Relaxed structures from a DFT study of the Σ33 (225)[1-10] symmetric tilt grain boundary in fcc Au

They can include metastable forms and reference structures, such as a clean host or a free molecule. Learned potentials proposed many of the starting structures, and made any amorphous part.

One form of the boundary (Au76), relaxed in r2SCAN:
76
Lattice="2.9164 0 0 0 16.7537 0 0 0 27.5962" pbc="T T T"
Au 0.729 5.278 0.184
Au 2.187 10.055 0.167
Au 0.729 14.791 0.178
Au 0.729 0.617 1.434
Au 2.187 3.064 1.362
Au 0.729 7.877 1.375
Au 2.187 12.644 1.396
Au 2.187 5.697 2.679
Au 0.729 10.472 2.694
Au 2.187 15.241 2.75
Au 0.729 3.472 3.786
Au 2.187 8.279 3.849
Au 0.729 13.051 3.884
Au 2.187 1.004 4.048
Au 0.729 6.017 5.189
Au 2.187 10.824 5.227
Au 0.729 15.607 5.324
Au 2.187 2.95 6.132
Au 2.187 8.123 6.587
Au 0.729 12.976 6.631
Au 0.729 0.847 7.446
Au 2.187 5.4 7.592
Au 0.729 10.308 7.711
Au 2.187 15.169 7.809
Au 2.187 2.876 8.916
Au 0.729 7.607 8.996
Au 2.187 12.446 9.065
Au 2.187 0.307 10.107
Au 0.729 5.009 10.138
Au 2.187 9.794 10.201
Au 0.729 14.616 10.29
Au 0.729 2.422 11.439
Au 2.187 7.148 11.459
Au 0.729 11.939 11.515
Au 2.187 4.557 12.681
Au 0.729 9.311 12.69
Au 2.187 14.135 12.737
Au 0.729 16.588 12.672
Au 2.187 1.962 13.977
Au 0.729 6.699 13.965
Au 2.187 11.475 13.982
Au 0.729 4.11 15.194
Au 2.187 8.877 15.173
Au 0.729 13.69 15.16
Au 2.187 16.137 15.232
Au 0.729 1.513 16.548
Au 2.187 6.282 16.492
Au 0.729 11.056 16.477
Au 0.729 8.474 17.647
Au 2.187 13.282 17.584
Au 2.187 3.703 17.683
Au 0.729 15.75 17.846
Au 0.729 5.93 19.025
Au 2.187 10.736 18.987
Au 2.187 1.147 19.122
Au 0.729 13.804 19.93
Au 2.187 3.777 20.429
Au 0.729 8.63 20.385
Au 2.187 15.907 21.244
Au 0.729 11.353 21.39
Au 2.187 6.445 21.509
Au 0.729 1.585 21.607
Au 0.729 13.878 22.714
Au 2.187 9.147 22.795
Au 0.729 4.308 22.863
Au 2.187 11.744 23.936
Au 0.729 16.447 23.905
Au 0.729 6.96 23.999
Au 2.187 2.137 24.088
Au 2.187 14.332 25.237
Au 2.187 4.815 25.313
Au 0.729 9.606 25.257
Au 2.187 0.166 26.471
Au 0.729 2.619 26.535
Au 2.187 7.443 26.489
Au 0.729 12.197 26.479

One form of the boundary (Au76), relaxed in r2SCAN:
76
Lattice="2.9164 0 0 0 16.7537 0 0 0 27.6287" pbc="T T T"
Au 2.187 12.155 0.013
Au 0.729 0.126 0.289
Au 2.187 5.155 1.226
Au 0.729 9.937 1.248
Au 2.187 14.697 1.396
Au 0.729 2.874 2.229
Au 2.187 7.699 2.454
Au 0.729 12.487 2.531
Au 2.187 0.519 2.872
Au 0.729 5.455 3.742
Au 2.187 10.235 3.759
Au 0.729 15.066 3.945
Au 2.187 3.166 4.665
Au 0.729 7.977 4.949
Au 2.187 12.8 5.004
Au 0.729 0.843 5.472
Au 0.729 10.503 6.244
Au 2.187 5.784 6.326
Au 2.187 15.35 6.478
Au 0.729 3.289 7.125
Au 0.729 13.026 7.466
Au 0.729 8.057 7.712
Au 2.187 1.054 8.154
Au 2.187 10.407 8.724
Au 0.729 5.446 8.852
Au 0.729 15.475 8.967
Au 0.729 2.757 9.988
Au 2.187 7.629 10.139
Au 0.729 12.451 10.124
Au 2.187 14.636 11.23
Au 2.187 4.933 11.296
Au 0.729 9.82 11.258
Au 0.729 0.299 11.436
Au 2.187 2.411 12.625
Au 0.729 7.166 12.569
Au 2.187 11.978 12.578
Au 0.729 14.246 13.634
Au 0.729 4.599 13.827
Au 2.187 9.383 13.766
Au 2.187 16.627 14.104
Au 0.729 11.599 15.041
Au 2.187 6.817 15.063
Au 0.729 2.056 15.211
Au 2.187 13.88 16.044
Au 2.187 4.266 16.346
Au 0.729 9.055 16.269
Au 0.729 16.234 16.687
Au 0.729 6.519 17.573
Au 2.187 11.299 17.556
Au 2.187 1.687 17.759
Au 0.729 13.588 18.48
Au 0.729 3.954 18.819
Au 2.187 8.777 18.764
Au 2.187 15.911 19.287
Au 2.187 6.251 20.058
Au 0.729 10.97 20.14
Au 0.729 1.404 20.293
Au 2.187 13.465 20.939
Au 2.187 3.728 21.281
Au 2.187 8.697 21.526
Au 0.729 15.7 21.969
Au 0.729 6.347 22.538
Au 2.187 11.308 22.666
Au 2.187 1.279 22.781
Au 2.187 13.997 23.802
Au 2.187 4.303 23.938
Au 0.729 9.125 23.954
Au 0.729 2.118 25.045
Au 2.187 6.934 25.072
Au 0.729 11.82 25.11
Au 2.187 16.455 25.25
Au 0.729 4.776 26.393
Au 2.187 9.587 26.383
Au 0.729 14.343 26.44
Au 2.187 2.508 27.449
Au 0.729 7.371 27.58

One form of the boundary (Au78), relaxed in r2SCAN:
78
Lattice="2.9164 0 0 0 16.7537 0 0 0 28.3031" pbc="T T T"
Au 1.458 4.544 0.674
Au 0 9.245 0.673
Au 1.458 14.02 0.801
Au 0 2.397 1.978
Au 1.458 7.097 1.954
Au 0 11.835 1.99
Au 1.458 16.7 2.15
Au 0 4.952 3.244
Au 1.458 9.679 3.209
Au 0 14.456 3.28
Au 0 0.377 4.509
Au 0 7.531 4.497
Au 1.458 12.309 4.513
Au 1.458 2.85 4.608
Au 0 10.156 5.709
Au 1.458 5.403 5.8
Au 1.458 14.911 5.768
Au 1.458 0.916 6.845
Au 1.458 8.014 6.994
Au 0 12.693 7.072
Au 0 3.455 7.366
Au 0 15.233 8.228
Au 1.458 10.516 8.258
Au 1.458 5.796 8.6
Au 0 1.056 9.21
Au 0 8.27 9.584
Au 1.458 13.036 9.66
Au 1.458 3.402 9.997
Au 1.458 10.435 11.014
Au 0 15.18 11.028
Au 0 5.715 11.089
Au 1.458 0.811 11.581
Au 1.458 7.902 12.235
Au 0 12.601 12.231
Au 0 3.133 12.487
Au 1.458 5.351 13.614
Au 0 10.056 13.553
Au 1.458 14.759 13.56
Au 0 0.435 13.942
Au 0 7.509 14.824
Au 1.458 12.21 14.826
Au 1.458 2.734 14.952
Au 0 4.918 16.141
Au 1.458 9.656 16.106
Au 0 14.356 16.129
Au 1.458 0.054 16.302
Au 0 2.297 17.431
Au 1.458 7.074 17.361
Au 0 11.802 17.395
Au 0 9.223 18.649
Au 1.458 4.444 18.664
Au 0 16.377 18.66
Au 1.458 13.904 18.759
Au 1.458 1.842 19.919
Au 0 6.598 19.861
Au 1.458 11.351 19.951
Au 1.458 15.838 20.996
Au 1.458 8.74 21.145
Au 0 4.06 21.223
Au 0 13.298 21.518
Au 0 1.52 22.38
Au 1.458 6.237 22.41
Au 1.458 10.957 22.752
Au 0 15.698 23.362
Au 0 8.483 23.736
Au 1.458 3.718 23.812
Au 1.458 13.352 24.149
Au 0 1.574 25.18
Au 1.458 6.319 25.166
Au 0 11.039 25.241
Au 1.458 15.942 25.733
Au 0 4.152 26.383
Au 1.458 8.852 26.387
Au 0 13.62 26.639
Au 1.458 1.995 27.712
Au 0 6.698 27.704
Au 1.458 11.403 27.766
Au 0 16.319 28.093

One form of the boundary (Au76), relaxed in r2SCAN:
76
Lattice="2.9164 0 0 0 16.7537 0 0 0 27.615" pbc="T T T"
Au 0.729 2.685 0.843
Au 2.187 7.541 1.025
Au 0.729 12.346 1.086
Au 2.187 0.335 1.428
Au 0.729 5.27 2.27
Au 2.187 10.091 2.321
Au 0.729 14.919 2.524
Au 2.187 2.958 3.272
Au 0.729 7.81 3.5
Au 2.187 12.639 3.564
Au 0.729 0.694 4.151
Au 2.187 5.5 4.772
Au 0.729 10.345 4.833
Au 2.187 15.211 5.055
Au 0.729 3.201 5.759
Au 2.187 8.061 5.963
Au 0.729 12.898 6.024
Au 2.187 1.054 6.959
Au 0.729 5.73 7.282
Au 2.187 10.57 7.343
Au 0.729 15.394 7.508
Au 0.729 3.073 8.546
Au 2.187 7.836 8.691
Au 0.729 12.671 8.748
Au 0.729 0.549 9.797
Au 2.187 5.192 9.814
Au 0.729 10.009 9.831
Au 2.187 14.874 9.886
Au 2.187 2.617 11.138
Au 0.729 7.355 11.145
Au 2.187 12.168 11.17
Au 2.187 9.559 12.338
Au 0.729 14.434 12.262
Au 0.729 4.767 12.372
Au 2.187 0.089 12.534
Au 2.187 6.975 13.629
Au 0.729 11.778 13.607
Au 0.729 2.206 13.751
Au 2.187 14.069 14.65
Au 0.729 9.213 14.833
Au 2.187 4.408 14.894
Au 0.729 16.418 15.236
Au 0.729 6.662 16.129
Au 2.187 11.483 16.077
Au 2.187 1.835 16.331
Au 0.729 13.796 17.079
Au 2.187 8.943 17.307
Au 0.729 4.115 17.372
Au 2.187 16.06 17.959
Au 2.187 6.409 18.641
Au 0.729 11.254 18.58
Au 0.729 1.543 18.863
Au 2.187 13.553 19.567
Au 2.187 3.855 19.831
Au 0.729 8.692 19.77
Au 0.729 15.7 20.766
Au 2.187 11.024 21.09
Au 0.729 6.184 21.15
Au 2.187 1.36 21.316
Au 2.187 13.68 22.353
Au 0.729 8.918 22.498
Au 2.187 4.083 22.556
Au 2.187 6.745 23.638
Au 0.729 11.562 23.622
Au 2.187 16.205 23.605
Au 0.729 1.88 23.694
Au 0.729 14.137 24.946
Au 0.729 4.585 24.978
Au 2.187 9.399 24.952
Au 2.187 2.319 26.07
Au 0.729 7.194 26.145
Au 2.187 11.986 26.18
Au 0.729 16.664 26.342
Au 2.187 4.976 27.414
Au 0.729 9.779 27.437
Au 2.187 14.548 27.558

One form of the boundary (Au76), relaxed in r2SCAN:
76
Lattice="2.9164 0 0 0 16.7537 0 0 0 27.6267" pbc="T T T"
Au 2.187 8.259 0.79
Au 2.187 1.014 1.121
Au 0.729 12.984 1.061
Au 0.729 5.876 1.248
Au 2.187 3.61 2.306
Au 2.187 10.798 2.263
Au 0.729 15.553 2.318
Au 0.729 8.69 3.458
Au 0.729 1.455 3.629
Au 2.187 13.322 3.592
Au 2.187 6.272 3.651
Au 2.187 16.019 4.748
Au 0.729 4.088 4.759
Au 0.729 11.148 4.901
Au 0.729 7.104 5.919
Au 0.729 13.835 6.036
Au 2.187 2.045 6.163
Au 2.187 9.438 6.731
Au 0.729 16.446 7.174
Au 0.729 4.655 7.42
Au 0.729 11.673 7.761
Au 2.187 6.977 8.408
Au 0.729 2.133 8.645
Au 2.187 14.167 8.56
Au 0.729 9.222 9.414
Au 2.187 4.426 9.883
Au 0.729 16.358 9.936
Au 2.187 11.544 10.219
Au 0.729 6.69 10.942
Au 2.187 1.859 11.129
Au 0.729 13.833 11.142
Au 2.187 8.893 12.017
Au 0.729 4.107 12.356
Au 2.187 16.073 12.431
Au 0.729 11.248 12.653
Au 2.187 6.315 13.492
Au 0.729 1.554 13.638
Au 2.187 13.527 13.657
Au 0.729 8.495 14.603
Au 2.187 3.77 14.874
Au 0.729 15.74 14.934
Au 2.187 10.877 15.061
Au 2.187 1.201 16.132
Au 0.729 5.956 16.077
Au 0.729 13.144 16.119
Au 2.187 8.064 17.272
Au 0.729 3.432 17.406
Au 2.187 15.299 17.443
Au 0.729 10.482 17.465
Au 0.729 0.735 18.561
Au 2.187 12.666 18.572
Au 2.187 5.606 18.714
Au 2.187 9.65 19.733
Au 2.187 2.918 19.849
Au 0.729 14.708 19.976
Au 0.729 7.316 20.544
Au 2.187 0.308 20.987
Au 2.187 12.099 21.233
Au 2.187 5.08 21.574
Au 0.729 9.777 22.221
Au 0.729 2.586 22.373
Au 2.187 14.621 22.458
Au 2.187 7.531 23.227
Au 2.187 0.396 23.75
Au 0.729 12.327 23.696
Au 0.729 5.209 24.032
Au 2.187 10.064 24.756
Au 0.729 14.895 24.942
Au 2.187 2.92 24.955
Au 0.729 7.861 25.831
Au 0.729 0.681 26.244
Au 2.187 12.646 26.169
Au 2.187 5.505 26.466
Au 0.729 10.438 27.305
Au 0.729 3.226 27.47
Au 2.187 15.2 27.452

One form of the boundary (Au82), relaxed in r2SCAN:
82
Lattice="2.9164 0 0 0 16.7537 0 0 0 29.7671" pbc="T T T"
Au 1.458 3.945 0.056
Au 0 8.88 1.092
Au 0 1.689 1.288
Au 1.458 13.638 1.254
Au 1.458 6.735 2.294
Au 0 11.437 2.439
Au 0 4.32 2.504
Au 1.458 16.219 2.471
Au 1.458 2.086 3.717
Au 1.458 9.294 3.669
Au 0 14.021 3.728
Au 1.458 4.752 4.943
Au 0 7.181 4.917
Au 1.458 11.843 4.985
Au 0 16.633 4.954
Au 0 2.541 6.138
Au 1.458 14.423 6.195
Au 0 9.734 6.27
Au 1.458 0.356 7.409
Au 0 5.258 7.393
Au 1.458 7.688 7.572
Au 0 12.242 7.553
Au 1.458 3.05 8.536
Au 0 14.916 8.608
Au 1.458 10.127 8.959
Au 1.458 5.94 9.819
Au 0 0.868 9.871
Au 1.458 12.745 10.012
Au 0 8.4 10.715
Au 0 3.539 10.911
Au 1.458 15.41 11.019
Au 1.458 10.666 11.923
Au 1.458 1.286 12.338
Au 0 5.997 12.288
Au 0 13.172 12.468
Au 1.458 8.237 13.382
Au 0 3.473 13.669
Au 1.458 15.428 13.734
Au 0 10.413 14.549
Au 0 0.9 14.846
Au 1.458 5.7 14.789
Au 1.458 12.809 14.939
Au 0 7.873 15.975
Au 1.458 3.115 16.137
Au 0 15.064 16.171
Au 1.458 10.018 17.178
Au 0 5.317 17.322
Au 1.458 0.534 17.355
Au 0 12.433 17.387
Au 0 2.733 18.612
Au 1.458 7.46 18.553
Au 1.458 14.668 18.601
Au 0 0.121 19.838
Au 0 9.572 19.801
Au 1.458 12.002 19.826
Au 1.458 4.91 19.869
Au 0 14.212 21.022
Au 1.458 2.331 21.078
Au 0 7.019 21.153
Au 0 11.496 22.277
Au 1.458 16.397 22.292
Au 0 4.512 22.436
Au 1.458 9.065 22.455
Au 1.458 13.704 23.42
Au 0 1.837 23.492
Au 1.458 6.627 23.843
Au 1.458 10.814 24.703
Au 0 15.885 24.755
Au 1.458 4.008 24.896
Au 0 8.354 25.599
Au 0 13.215 25.794
Au 1.458 1.344 25.902
Au 1.458 6.088 26.806
Au 0 10.756 27.172
Au 1.458 15.468 27.222
Au 0 3.582 27.352
Au 1.458 8.517 28.265
Au 1.458 1.326 28.618
Au 0 13.28 28.552
Au 0 6.341 29.432
Au 1.458 11.054 29.672
Au 0 15.853 29.73

The cleaved cell (Au76), relaxed in r2SCAN:
76
Lattice="2.9164 0 0 0 16.7537 0 0 0 40.6267" pbc="T T F"
Au 0.733 5.158 6.293
Au 0.733 2.513 7.26
Au 2.191 7.353 7.299
Au 0.733 16.694 8.31
Au 0.733 9.47 8.408
Au 2.191 11.862 8.404
Au 2.191 4.648 8.665
Au 0.733 14.084 9.288
Au 2.191 1.988 9.733
Au 0.733 6.842 9.848
Au 0.733 11.41 10.828
Au 2.191 16.076 10.788
Au 0.733 4.138 11.08
Au 2.191 8.947 11.102
Au 2.191 13.56 12.024
Au 0.733 1.483 12.19
Au 2.191 6.295 12.327
Au 2.191 10.912 13.269
Au 0.733 15.667 13.357
Au 2.191 3.634 13.54
Au 0.733 8.425 13.639
Au 0.733 13.077 14.534
Au 2.191 1.026 14.698
Au 0.733 5.795 14.812
Au 0.733 10.41 15.733
Au 2.191 15.18 15.926
Au 0.733 3.191 16.039
Au 2.191 7.902 16.177
Au 2.191 12.573 16.999
Au 0.733 0.552 17.185
Au 2.191 5.359 17.346
Au 2.191 9.865 18.162
Au 2.191 2.794 18.516
Au 0.733 14.622 18.523
Au 0.733 7.361 18.899
Au 2.191 0.262 19.634
Au 2.191 12.219 19.724
Au 2.191 5.07 20.147
Au 0.733 9.842 20.619
Au 0.733 2.611 21.055
Au 2.191 14.661 21.079
Au 2.191 7.533 21.531
Au 0.733 12.355 22.2
Au 2.191 0.457 22.407
Au 0.733 5.218 22.629
Au 2.191 10.032 23.136
Au 0.733 14.947 23.548
Au 2.191 2.972 23.683
Au 0.733 7.746 24.076
Au 2.191 12.633 24.645
Au 0.733 0.738 24.922
Au 2.191 5.487 25.159
Au 0.733 10.33 25.633
Au 2.191 15.199 26.043
Au 0.733 3.259 26.267
Au 2.191 8.029 26.59
Au 0.733 12.882 27.111
Au 2.191 1.001 27.425
Au 0.733 5.783 27.71
Au 2.191 10.562 28.161
Au 0.733 15.441 28.528
Au 2.191 3.565 28.805
Au 0.733 8.291 29.102
Au 2.191 13.084 29.573
Au 0.733 1.306 29.904
Au 2.191 6.093 30.355
Au 0.733 10.77 30.711
Au 2.191 15.807 30.983
Au 0.733 3.93 31.386
Au 0.733 7.948 31.901
Au 0.733 13.48 31.935
Au 2.191 1.817 32.438
Au 2.191 9.931 33.12
Au 0.733 16.467 33.492
Au 0.733 11.918 34.313
Au 2.191 14.276 34.334

The cleaved cell (Au76), relaxed in r2SCAN:
76
Lattice="2.9164 0 0 0 16.7537 0 0 0 40.6267" pbc="T T F"
Au 2.191 2.905 6.885
Au 0.733 8.018 7.101
Au 0.733 0.523 7.327
Au 0.733 5.184 7.691
Au 2.191 10.293 7.768
Au 0.733 12.689 7.972
Au 2.191 15.03 8.173
Au 0.733 2.558 9.297
Au 2.191 7.075 9.302
Au 0.733 16.533 10.184
Au 2.191 11.794 10.282
Au 0.733 9.316 10.453
Au 2.191 4.589 10.601
Au 0.733 13.984 11.379
Au 2.191 1.898 11.657
Au 0.733 6.74 11.793
Au 0.733 11.353 12.701
Au 2.191 16.058 12.731
Au 0.733 4.058 13.049
Au 2.191 8.877 13.039
Au 2.191 13.504 13.961
Au 0.733 1.428 14.136
Au 2.191 6.224 14.27
Au 2.191 10.853 15.167
Au 0.733 15.607 15.302
Au 2.191 3.572 15.506
Au 0.733 8.361 15.555
Au 0.733 13.014 16.455
Au 2.191 0.969 16.649
Au 0.733 5.737 16.77
Au 0.733 10.353 17.649
Au 2.191 15.12 17.862
Au 0.733 3.142 18
Au 2.191 7.851 18.099
Au 2.191 12.511 18.91
Au 0.733 0.498 19.122
Au 2.191 5.325 19.3
Au 2.191 9.8 20.083
Au 2.191 2.747 20.469
Au 0.733 14.554 20.457
Au 0.733 7.306 20.875
Au 2.191 0.206 21.562
Au 2.191 12.158 21.638
Au 2.191 5.016 22.113
Au 0.733 9.776 22.544
Au 0.733 2.577 23.004
Au 2.191 14.601 22.996
Au 2.191 7.482 23.495
Au 0.733 12.283 24.108
Au 2.191 0.408 24.329
Au 0.733 5.182 24.607
Au 2.191 9.965 25.066
Au 0.733 14.877 25.46
Au 2.191 2.93 25.634
Au 0.733 7.699 26.064
Au 2.191 12.543 26.542
Au 0.733 0.675 26.827
Au 2.191 5.454 27.14
Au 0.733 10.226 27.577
Au 2.191 15.129 27.941
Au 0.733 3.196 28.186
Au 2.191 7.964 28.638
Au 0.733 12.8 28.971
Au 2.191 0.912 29.336
Au 0.733 5.751 29.693
Au 2.191 10.451 30.088
Au 0.733 15.458 30.434
Au 2.191 3.402 30.66
Au 0.733 8.349 31.376
Au 2.191 13.133 31.36
Au 0.733 1.243 32.013
Au 2.191 6.148 32.251
Au 0.733 10.924 32.558
Au 0.733 3.889 33.028
Au 2.191 15.803 32.991
Au 0.733 13.507 33.741

The cleaved cell (Au76), relaxed in r2SCAN under constraints:
76
Lattice="2.9164 0 0 0 16.7537 0 0 0 40.6267" pbc="T T F"
Au 0.729 4.914 6.176
Au 2.187 7.179 7.048
Au 0.729 2.278 7.265
Au 0.729 9.34 8.082
Au 2.187 4.482 8.541
Au 0.729 16.489 8.458
Au 2.187 11.635 8.733
Au 0.729 6.739 9.598
Au 0.729 13.907 9.562
Au 2.187 1.867 9.748
Au 2.187 8.946 10.682
Au 0.729 4.103 10.965
Au 2.187 16.023 10.961
Au 0.729 11.316 11.222
Au 2.187 6.315 12.083
Au 0.729 1.554 12.23
Au 2.187 13.527 12.248
Au 0.729 8.495 13.194
Au 2.187 3.77 13.466
Au 0.729 15.74 13.525
Au 2.187 10.877 13.652
Au 2.187 1.201 14.723
Au 0.729 5.956 14.668
Au 0.729 13.144 14.71
Au 2.187 8.064 15.863
Au 0.729 3.432 15.997
Au 2.187 15.299 16.034
Au 0.729 10.482 16.056
Au 0.729 0.735 17.152
Au 2.187 12.666 17.164
Au 2.187 5.606 17.306
Au 2.187 9.65 18.324
Au 2.187 2.918 18.441
Au 0.729 14.708 18.568
Au 0.729 7.316 19.135
Au 2.187 0.308 19.578
Au 2.187 12.099 19.824
Au 2.187 5.08 20.165
Au 0.729 9.777 20.813
Au 0.729 2.586 20.965
Au 2.187 14.621 21.049
Au 2.187 7.531 21.819
Au 2.187 0.396 22.341
Au 0.729 12.327 22.288
Au 0.729 5.209 22.623
Au 2.187 10.064 23.347
Au 2.187 2.92 23.546
Au 0.729 14.895 23.534
Au 0.729 7.861 24.422
Au 0.729 0.681 24.836
Au 2.187 12.646 24.761
Au 2.187 5.505 25.058
Au 0.729 10.406 25.874
Au 2.187 15.207 26.047
Au 0.729 3.261 26.127
Au 2.187 8.087 26.852
Au 0.729 12.93 27.239
Au 2.187 1.036 27.337
Au 0.729 5.775 27.666
Au 2.187 10.61 28.397
Au 0.729 15.498 28.525
Au 2.187 3.571 28.712
Au 0.729 8.297 29.306
Au 2.187 13.156 29.692
Au 0.729 1.323 29.834
Au 2.187 6.03 30.373
Au 0.729 10.817 30.902
Au 2.187 15.832 30.984
Au 0.729 3.843 31.341
Au 0.729 7.796 32.051
Au 0.729 13.536 32.05
Au 2.187 1.721 32.404
Au 2.187 9.815 33.217
Au 0.729 16.386 33.518
Au 0.729 11.851 34.338
Au 2.187 14.215 34.451

The cleaved cell (Au76), relaxed in r2SCAN under constraints:
76
Lattice="2.9164 0 0 0 16.7537 0 0 0 40.6267" pbc="T T F"
Au 2.187 2.649 6.792
Au 0.729 7.885 6.792
Au 0.729 0.274 7.348
Au 0.729 4.989 7.426
Au 2.187 10.146 7.613
Au 0.729 12.467 8.181
Au 2.187 14.819 8.327
Au 2.187 6.929 8.972
Au 0.729 2.391 9.208
Au 0.729 9.26 10.024
Au 0.729 16.415 10.248
Au 2.187 4.504 10.362
Au 2.187 11.66 10.565
Au 0.729 6.716 11.458
Au 0.729 13.905 11.52
Au 2.187 1.853 11.593
Au 2.187 8.942 12.538
Au 0.729 4.098 12.829
Au 2.187 16.06 12.809
Au 0.729 11.317 13.041
Au 2.187 6.315 13.937
Au 0.729 1.554 14.083
Au 2.187 13.527 14.102
Au 0.729 8.495 15.048
Au 2.187 3.77 15.319
Au 0.729 15.74 15.379
Au 2.187 10.877 15.506
Au 0.729 5.956 16.522
Au 2.187 1.201 16.577
Au 0.729 13.144 16.564
Au 2.187 8.064 17.717
Au 0.729 3.432 17.85
Au 0.729 10.482 17.91
Au 2.187 15.299 17.887
Au 0.729 0.735 19.006
Au 2.187 12.666 19.017
Au 2.187 5.606 19.159
Au 2.187 9.65 20.178
Au 2.187 2.918 20.294
Au 0.729 14.708 20.421
Au 0.729 7.316 20.989
Au 2.187 0.308 21.432
Au 2.187 12.099 21.678
Au 2.187 5.08 22.019
Au 0.729 9.777 22.666
Au 0.729 2.586 22.818
Au 2.187 14.621 22.903
Au 2.187 7.531 23.672
Au 0.729 12.327 24.141
Au 2.187 0.396 24.194
Au 0.729 5.209 24.477
Au 2.187 10.064 25.201
Au 2.187 2.92 25.4
Au 0.729 14.895 25.387
Au 0.729 7.861 26.276
Au 2.187 12.646 26.614
Au 0.729 0.681 26.689
Au 2.187 5.505 26.911
Au 0.729 10.388 27.724
Au 2.187 15.221 27.899
Au 0.729 3.239 27.951
Au 2.187 8.124 28.806
Au 0.729 12.979 29.057
Au 2.187 1.016 29.195
Au 0.729 5.797 29.458
Au 2.187 10.689 30.214
Au 0.729 15.627 30.41
Au 2.187 3.509 30.454
Au 0.729 8.591 31.463
Au 2.187 13.355 31.456
Au 0.729 1.408 31.893
Au 2.187 6.312 32.036
Au 0.729 11.158 32.684
Au 0.729 4.063 32.815
Au 2.187 16.017 32.976
Au 0.729 13.754 33.835
